Relaxed structures from a DFT study of an O vacancy near the interface of amorphous HfO2 on amorphous In3GaZn2O8

They can include metastable forms and reference structures, such as a clean host or a free molecule. Learned potentials proposed many of the starting structures, and made any amorphous part.

A periodic cell (Ga20Hf80In60O319Zn40, charge +1, net moment 1 μB), relaxed in HSE06:
519
Lattice="11 11 0 -11 11 0 0 0 26.6804" pbc="T T T"
O 4.323 5.76 0.314
In 1.713 9.237 0.257
O 4.345 16.785 0.332
In 1.709 20.237 0.296
O 5.041 11.028 0.534
O -5.973 11.057 0.57
O -7.527 8.287 0.746
O 3.467 8.274 0.715
Ga 0.84 15.045 0.741
Ga 0.828 4.055 0.766
O -0.481 5.389 0.925
O -0.48 16.378 0.883
In -1.351 1.797 0.966
In -1.313 12.78 0.959
O 0.405 7.786 1.127
Zn -5.955 12.935 1.118
Zn 5.075 12.885 1.099
O 0.394 18.776 1.14
O -3.978 5.305 1.437
Zn -4.097 7.395 1.42
Zn 6.903 7.382 1.406
O -3.992 16.299 1.361
O 7.438 9.647 1.468
O -3.568 9.66 1.464
O -2.141 7.347 1.579
O -2.14 18.337 1.599
In -1.392 9.39 1.799
In -1.383 20.361 1.823
O 0.594 2.568 1.922
In 4.852 9.511 1.947
O 0.702 10.223 1.9
In 1.931 11.941 1.891
O 0.604 13.561 1.896
O 1.933 5.036 1.998
In -6.143 9.523 1.971
In -9.107 11.914 1.98
O 1.941 16.043 1.951
O 0.702 21.172 1.984
In 3.652 6.511 2.092
In 3.666 17.52 2.113
Zn -3.79 11.443 2.221
In -2.12 16.213 2.246
In -2.108 5.268 2.345
Zn 7.221 11.405 2.259
Ga 0.73 6.449 2.398
O -7.458 13.149 2.442
O 3.569 13.157 2.435
Zn 5.925 15.125 2.448
Ga 0.725 17.422 2.389
O -1.775 11.401 2.492
O 9.252 11.372 2.502
O -4.567 13.321 2.522
O 6.451 13.281 2.509
Zn -5.006 15.196 2.535
O 5.367 7.62 2.742
O -1.826 3.206 2.778
O -5.616 7.627 2.772
O -1.808 14.199 2.83
O 3.115 10.411 2.918
O -7.885 10.384 2.993
Zn 3.023 3.805 3.307
O 2.115 7.345 3.271
Zn 3.005 14.812 3.27
O 2.103 18.3 3.292
O 4.581 5.047 3.474
O -5.201 10.721 3.542
O 5.779 10.709 3.537
O 4.598 16.035 3.458
O -0.535 16.874 3.614
O -0.495 5.946 3.662
In 1.531 9.244 3.678
Zn 4.218 11.843 3.84
Zn -6.753 11.857 3.826
In 1.561 20.192 3.767
O -0.744 9.106 3.888
In -0.008 3.391 3.995
Zn -3.263 13.437 3.983
Zn 7.77 13.411 3.959
O -0.741 20.026 4.006
In -0.036 14.439 4.061
O -3.267 16.553 4.055
O -3.088 5.645 4.239
O 0.649 1.31 4.324
O 0.59 12.383 4.374
In -1.066 11.134 4.527
In 9.967 11.097 4.54
In 5.746 6.604 4.646
In -1.829 18.285 4.591
In -5.209 6.585 4.661
In -1.758 7.392 4.67
O 1.855 3.932 4.824
O 7.282 8.112 4.821
O 1.838 15.03 4.764
O -3.715 8.11 4.906
O 8.038 11.666 4.948
O -2.993 11.708 4.974
In 6.635 9.948 5.305
In -4.359 9.96 5.328
O 3.471 12.314 5.502
O -7.505 12.381 5.469
O -1.177 3.706 5.661
O 3.842 6.923 5.689
O 1.845 9.325 5.729
O 7.1 14.074 5.675
O -3.886 14.169 5.7
O 3.893 17.909 5.743
Ga -2.894 4.649 5.841
O -1.221 14.826 5.763
Ga -2.901 15.793 5.754
O 1.834 20.081 5.835
In 2.606 5.28 6.223
In -9.45 12.312 6.235
In 2.656 16.26 6.21
O -4.67 5.473 6.328
O -6.27 9.748 6.326
O 4.751 9.713 6.318
In 1.528 12.091 6.252
O -4.589 16.59 6.373
O -1.066 7.913 6.542
Ga 3.346 8.494 6.513
O -0.363 11.017 6.545
O -1.87 17.317 6.463
Ga -7.579 8.446 6.617
O 10.712 11.04 6.556
Zn 5.527 14.563 6.843
Ga 4.258 11.406 6.912
Ga -6.726 11.469 6.872
In 7.652 12.407 6.948
Zn -5.432 14.659 6.886
Zn 0.329 9.175 6.989
In -3.365 12.471 6.964
Zn 0.394 20.257 7.081
O 7.493 10.326 7.184
O -3.593 10.404 7.226
O 5.594 12.543 7.397
O -5.424 12.628 7.404
O 3.89 4.328 7.486
O -2.204 5.333 7.456
O 1.034 5.53 7.492
O 3.85 15.202 7.471
O 1.074 16.538 7.477
In -0.433 4.018 7.68
In -0.314 14.96 7.67
O -8.264 11.362 7.841
Ga -1.828 18.518 7.833
O 0.863 2.321 7.94
Ga -1.828 7.068 7.94
O 2.736 11.273 7.905
O 0.877 13.24 7.912
O -1.91 2.304 8.076
Zn -4.514 6.002 8.139
O -1.9 13.333 8.075
O 2.803 8.131 8.238
Zn -4.664 17.195 8.164
O -8.009 8.127 8.421
In -0.704 11.584 8.584
In 10.347 11.61 8.591
O -3.438 7.574 8.722
O 7.544 7.641 8.708
O 6.368 15.018 8.79
O -4.585 15.193 8.774
O 0.47 9.774 8.883
O 0.599 20.815 8.946
Zn 1.486 6.739 8.99
Zn 1.423 17.72 8.989
In -3.963 9.659 9.094
In 7.045 9.763 9.115
O -0.622 18.119 9.169
O -0.577 7.028 9.296
Zn 5.44 12.33 9.422
Zn -5.575 12.361 9.42
Zn 2.129 12.937 9.375
Zn -8.88 13.078 9.41
In 4.355 4.531 9.533
In 2.627 9.799 9.537
In -8.277 9.976 9.477
In 4.347 15.427 9.511
O -6.011 10.442 9.582
O 5.001 10.402 9.577
O -1.066 15.391 9.597
In -2.957 3.326 9.748
O -5.652 6.363 9.735
O 9.114 10.048 9.701
O 7.315 12.148 9.715
O -0.971 4.245 9.794
O 5.281 6.492 9.826
O -1.974 10.075 9.756
O -3.712 12.314 9.757
In -2.971 14.376 9.773
O 3.997 13.44 9.896
O -6.986 13.534 9.892
O 2.686 5.676 10.25
O 2.714 16.639 10.179
Ga -0.502 8.81 10.27
Ga -0.437 19.815 10.283
O -0.539 1.227 10.535
O -0.578 12.261 10.523
In -7.209 7.328 10.681
O 1.333 8.044 10.732
O 2.303 11.459 10.746
O -8.647 11.553 10.745
Ga -1.214 16.957 10.711
O 1.258 18.846 10.748
Ga -1.215 5.915 10.776
In -4.02 7.036 11.021
In 7.011 7.103 11.012
O -4.444 9.039 11.107
O 1.627 14 11.131
O 1.644 3.02 11.19
O -3.002 5.264 11.162
In 3.764 7.21 11.157
O 6.675 9.123 11.161
O -2.994 16.315 11.168
O -1.866 7.671 11.308
In -2.464 11.627 11.27
In 8.581 11.565 11.265
O -1.812 18.695 11.294
O -7.494 9.156 11.485
O 3.579 9.176 11.545
Ga 5.17 10.152 11.547
In -0.39 3.054 11.615
Ga -5.874 10.14 11.572
In -0.365 14.047 11.701
O -2.496 2.694 11.751
Zn 0.741 11.378 11.836
O -2.45 13.766 11.777
Zn -10.192 11.407 11.877
In 3.555 12.93 11.936
In -7.411 12.974 11.946
In 2.037 15.83 12.037
O 4.044 4.097 12.137
In 2.035 4.821 12.118
O -0.227 9.687 12.078
O 4.014 15.056 12.103
O -0.142 16.224 12.077
O -0.132 20.696 12.07
O -0.136 5.254 12.164
O -5.58 11.902 12.22
O 5.432 11.903 12.224
O -5.765 6.789 12.447
O 5.402 6.776 12.543
In 1.293 8.336 12.806
In 1.351 19.291 12.782
Zn -2.969 4.206 12.895
Zn -2.916 15.299 12.915
O -2.994 10.677 12.991
O 8.114 10.699 13.04
In -1.921 8.793 13.074
In -1.844 19.799 13.086
O -0.179 1.532 13.159
O 2.593 6.619 13.172
O -0.196 12.466 13.173
Ga 4.937 16.134 13.225
Ga 4.995 5.123 13.284
O 2.257 17.449 13.407
O -5.835 9.861 13.63
O -8.397 12.026 13.55
O 2.614 11.999 13.556
O 5.221 9.87 13.669
O -4.58 15.124 13.791
O 6.368 15.149 13.762
O 1.213 3.949 13.946
O -0.342 7.508 13.861
Zn -5.212 8.028 13.928
O 1.182 14.867 13.871
O -0.319 18.528 13.88
O -3.342 7.683 14.008
Zn 5.888 8.065 13.995
O -3.261 18.722 14.055
Hf -4.651 11.412 14.21
Hf 6.371 11.431 14.216
Zn -7.651 10.39 14.348
Zn 3.386 10.37 14.335
O -1.812 4.587 14.401
Hf -0.051 5.593 14.373
O -1.712 15.62 14.389
Hf 0.086 16.621 14.359
O -8.747 8.772 14.647
Hf 1.183 2.051 14.695
O 2.233 8.776 14.657
Zn 9.791 11.734 14.704
Hf 1.195 13.015 14.691
Zn -1.203 11.721 14.753
O 4.334 5.322 15.015
O 4.321 16.323 14.981
O -5.776 12.942 15.079
O 5.214 12.94 15.074
Hf 3.135 7.006 15.352
O 0.502 10.944 15.397
O -10.503 10.967 15.389
O -2.934 11.431 15.382
O 8.078 11.456 15.394
Hf 3.098 17.975 15.37
Zn -2.753 6.73 15.535
Zn -2.66 17.749 15.554
O -0.56 2.453 15.669
O -6.125 7.976 15.655
O 4.89 8.002 15.668
O -0.551 13.428 15.683
Hf 5.813 14.916 15.74
O 1.468 5.935 15.809
Hf -5.142 14.908 15.765
O 1.521 16.813 15.917
O -1.019 5.963 16.24
O -5.168 10.762 16.157
O 5.864 10.787 16.183
O -8.531 13.41 16.225
O 2.47 13.403 16.219
O -0.948 16.98 16.236
O -7.893 10.748 16.299
O 3.124 10.738 16.288
Hf -1.76 3.878 16.433
O -4.045 5.449 16.378
O -3.481 13.816 16.361
O 7.478 13.815 16.365
Hf -1.712 14.901 16.404
O -4.004 16.462 16.36
Hf 1.386 9.74 16.684
Hf -9.633 9.752 16.684
Hf -6.653 12.239 16.837
Hf 4.348 12.238 16.839
O -3.364 7.952 17.036
O 7.649 7.955 17.051
Hf -5.203 8.934 17.18
Hf 5.815 8.949 17.201
O 2.492 7.835 17.263
Hf -3.206 11.934 17.315
Hf 7.781 11.935 17.319
O -6.298 14.392 17.328
O 4.685 14.406 17.326
O 2.455 18.84 17.258
O -0.202 8.297 17.378
O -0.209 19.311 17.391
O 0.128 4.132 17.594
Hf 0.633 6.422 17.638
O 0.121 15.112 17.611
O -1.526 10.695 17.656
O 9.467 10.705 17.675
Hf 0.64 17.435 17.67
Hf 2.002 3.327 17.914
Hf 2.001 14.333 17.905
O -1.763 2.098 18.248
O -2.373 4.666 18.218
O -2.355 15.667 18.198
Hf -3.925 6.03 18.343
Hf -1.964 8.82 18.328
O -5.051 12.275 18.313
O 5.942 12.284 18.323
O -1.77 13.072 18.272
Hf -3.903 17.031 18.333
Hf -1.962 19.827 18.347
O -5.696 7.395 18.42
O 5.317 7.4 18.42
O -6.505 9.894 18.526
O 4.498 9.901 18.529
O -3.783 10.032 18.503
O 7.218 10.038 18.522
O -9.715 10.688 18.48
O 1.294 10.68 18.475
O 2.178 5.193 18.702
O -7.635 12.91 18.676
O 3.363 12.913 18.671
O 2.18 16.179 18.735
O 0.889 2.148 19.123
O 0.895 13.14 19.124
Hf -0.52 0.58 19.237
Hf -0.518 11.572 19.23
O -5.01 15.819 19.309
O 5.979 15.824 19.335
Hf -0.954 3.692 19.435
Hf -7.367 8.155 19.413
Hf 3.63 8.152 19.392
Hf -5.748 14.008 19.44
Hf 5.242 14.01 19.442
Hf -0.96 14.681 19.433
O -0.316 5.891 19.504
O -2.657 7.202 19.487
O -0.312 16.889 19.515
O -2.647 18.199 19.494
O 1.513 7.733 19.75
O 1.515 18.73 19.76
O -0.981 9.498 19.985
Hf -5.107 10.697 20.019
Hf 5.895 10.703 20.034
O -0.982 20.504 20.005
Hf -8.502 11.689 20.085
Hf 2.5 11.687 20.077
O -4.176 13.446 20.517
O 6.821 13.451 20.517
Hf 1.531 5.793 20.63
O 3.632 6.561 20.65
Hf 1.533 16.785 20.645
O -1.17 1.958 20.709
O -2.285 4.513 20.737
O 2.721 9.724 20.741
O -6.487 12.03 20.723
O 4.514 12.042 20.719
O -1.169 12.947 20.712
O -2.295 15.511 20.725
O 3.634 17.564 20.668
O -8.284 9.729 20.752
O -5.937 9.03 20.909
O 5.072 9.03 20.904
O 0.489 4.003 21.031
O -10.361 11.203 21.006
O 0.642 11.195 20.997
O 0.48 15.001 21.036
Hf -1.701 6.356 21.132
O -6.692 14.688 21.146
Hf -1.695 17.348 21.137
Hf 0.711 9.086 21.182
O 4.306 14.694 21.157
Hf 0.709 20.087 21.195
O -3.686 10.629 21.378
O 7.32 10.639 21.389
O -8.696 12.932 21.719
O 2.308 12.929 21.712
O 0.107 6.989 21.877
O 0.112 17.989 21.888
Hf -3.51 14.489 22.003
Hf 7.49 14.49 22.002
Hf 0.322 2.159 22.08
O -2.96 7.611 22.101
Hf 0.326 13.152 22.069
O -2.948 18.612 22.104
Hf 4.394 5.49 22.223
Hf 4.398 16.492 22.236
O -4.585 5.211 22.4
O -4.589 16.208 22.391
O 2.259 5.642 22.527
O 2.264 16.636 22.543
Hf 3.903 9.142 22.591
Hf -7.097 9.154 22.608
Hf 4.16 13.147 22.648
Hf -2.793 9.524 22.664
Hf 8.215 9.526 22.668
Hf -6.844 13.144 22.654
O 1.96 8.57 22.819
O -0.78 9.406 22.789
O 1.965 19.575 22.833
O -0.77 20.404 22.806
O -2.135 5.365 23.086
O -6.78 11.044 23.14
O 4.229 11.033 23.116
O -2.143 16.352 23.077
O -2.103 2.616 23.285
O -6.213 7.383 23.284
O 4.789 7.375 23.267
O -4.803 13.356 23.268
O 6.201 13.357 23.267
O -2.108 13.612 23.288
O 4.026 4.043 23.625
O 4.042 15.046 23.643
O 0.593 0.679 23.733
O 0.598 11.673 23.711
O 0.427 3.248 23.826
Hf -3.724 6.581 23.806
Hf 1.347 6.87 23.811
O 0.429 14.246 23.811
Hf -3.727 17.585 23.8
Hf 1.359 17.872 23.82
O -3.71 8.64 24.27
O 7.285 8.646 24.265
O -2.385 10.908 24.261
O 8.623 10.908 24.265
O 3.211 12.811 24.549
Hf -1.276 15.207 24.546
Hf -1.279 4.211 24.555
O -7.803 12.821 24.573
Hf -0.482 10.243 24.677
Hf -3.465 12.704 24.686
Hf 7.541 12.703 24.681
Hf -0.48 21.243 24.696
O 3.749 9.204 24.845
O -0.061 5.911 24.91
O -7.25 9.218 24.867
O -0.06 16.912 24.893
O -5.238 5.814 25.006
O 5.757 5.81 24.99
O 2.807 6.308 25.034
O -4.859 11.192 24.973
O 6.149 11.193 24.953
O 2.814 17.312 25.055
O 0.592 8.502 25.238
Hf 1.178 12.896 25.241
Hf 1.166 1.896 25.27
Hf -6.868 11.13 25.294
Hf 4.141 11.115 25.257
O 0.596 19.499 25.26
O -2.962 3.508 25.489
O -2.578 6.248 25.496
O -2.957 14.51 25.487
O -2.571 17.272 25.478
Hf 3.826 4.332 25.588
Hf -6.507 7.403 25.592
Hf 4.488 7.39 25.579
Hf 3.854 15.351 25.605
Hf -3.684 9.882 26.07
Hf 7.312 9.882 26.073
O -0.143 0.553 26.214
O -0.411 3.112 26.218
O -1.686 9.145 26.22
O -0.133 11.556 26.185
O -0.402 14.106 26.198
O -1.69 20.142 26.227
O 2.153 3.511 26.285
Zn -4.237 4.691 26.309
O -5.75 14.159 26.347
O 2.173 14.502 26.265
Zn -4.29 15.644 26.274
Hf -0.956 18.112 26.343
Hf -0.962 7.109 26.361
O 5.268 14.199 26.408
O -8.626 11.282 26.544
O 2.389 11.285 26.497
O -4.957 8.314 26.562
O 6.038 8.309 26.554
O -3.034 11.964 26.654
O 7.955 11.959 26.653
